Relaxed structures: Si0.09375Ge0.90625/Si0.9375Sn0.0625 on Si(001)

Each layer is strained to the substrate's lattice, and an alloy is one quasirandom cell.

A superlattice of the two layers (Ge42Si52Sn2), relaxed in r2SCAN:
96
Lattice="7.682 0 0 0 7.682 0 0 0 33.9647" pbc="T T T"
Ge 3.827 0.004 0.696
Ge 3.85 3.838 0.656
Ge 7.676 3.851 0.684
Si 0.015 7.673 0.724
Ge 5.782 0.022 2.143
Ge 1.928 3.847 2.121
Si 1.904 7.678 2.107
Ge 5.756 3.818 2.151
Ge 1.919 1.892 3.542
Si 5.763 1.918 3.574
Ge 1.924 5.793 3.552
Ge 5.758 5.762 3.584
Ge 3.862 1.914 4.996
Ge 7.662 1.918 4.997
Ge 0.007 5.764 5.024
Ge 3.834 5.768 5.032
Ge 3.844 0.008 6.481
Ge 7.68 0.006 6.475
Ge 0.002 3.835 6.471
Ge 3.84 3.833 6.478
Ge 1.919 0.006 7.935
Ge 5.764 0.002 7.938
Ge 1.915 3.835 7.941
Ge 5.768 3.84 7.944
Ge 1.915 1.918 9.401
Ge 5.768 1.914 9.406
Ge 1.916 5.764 9.398
Ge 5.768 5.769 9.403
Ge 0.005 1.89 10.876
Ge 3.838 1.917 10.852
Ge 0.001 5.792 10.88
Ge 3.842 5.765 10.856
Si 0.023 0.004 12.321
Ge 3.817 0.003 12.324
Ge 3.845 3.837 12.308
Ge 7.678 3.837 12.306
Si 1.893 0.001 13.725
Ge 5.791 0.027 13.739
Ge 1.919 3.841 13.757
Ge 5.763 3.812 13.778
Ge 1.913 1.885 15.176
Si 5.766 1.905 15.19
Ge 1.911 5.798 15.173
Ge 5.768 5.774 15.188
Ge 3.868 1.901 16.618
Ge 7.652 1.909 16.632
Ge 3.84 5.778 16.634
Ge 7.681 5.772 16.656
Si 3.851 3.839 18.01
Si 7.669 3.835 18.035
Si 7.675 0.004 18.07
Si 3.845 7.681 18.058
Si 1.928 3.838 19.349
Si 1.925 0 19.416
Si 5.751 3.845 19.406
Si 5.754 7.677 19.43
Si 1.935 1.953 20.734
Si 1.921 5.726 20.745
Si 5.744 1.926 20.778
Si 5.756 5.755 20.799
Si 0.02 1.946 22.081
Si 3.817 1.945 22.145
Si 0.021 5.733 22.138
Si 3.814 5.734 22.146
Si 0.11 0.029 23.403
Si 3.721 -0.001 23.454
Si 0.003 3.805 23.516
Si 3.837 3.838 23.564
Si 1.892 0.029 24.9
Sn 5.778 0.025 24.918
Si 1.897 3.818 24.911
Si 5.785 3.807 24.918
Si 1.806 5.764 26.214
Si 1.916 1.929 26.332
Si 5.887 5.634 26.332
Si 5.758 2.039 26.449
Si 0.035 5.737 27.742
Sn 3.816 5.739 27.749
Si 0.024 1.946 27.751
Si 3.812 1.955 27.767
Si 0.005 0.002 29.093
Si 0.037 3.84 29.149
Si 3.841 0.12 29.204
Si 3.813 3.732 29.274
Si 1.898 0.022 30.515
Si 5.789 0.024 30.504
Si 5.796 3.821 30.536
Si 1.891 3.823 30.59
Si 1.884 1.901 31.929
Si 5.802 1.908 31.912
Si 1.915 5.783 31.894
Si 5.77 5.778 31.867
Si 3.845 1.907 33.228
Si 3.851 5.776 33.232
Si 0 1.884 33.313
Si 7.676 5.8 33.263
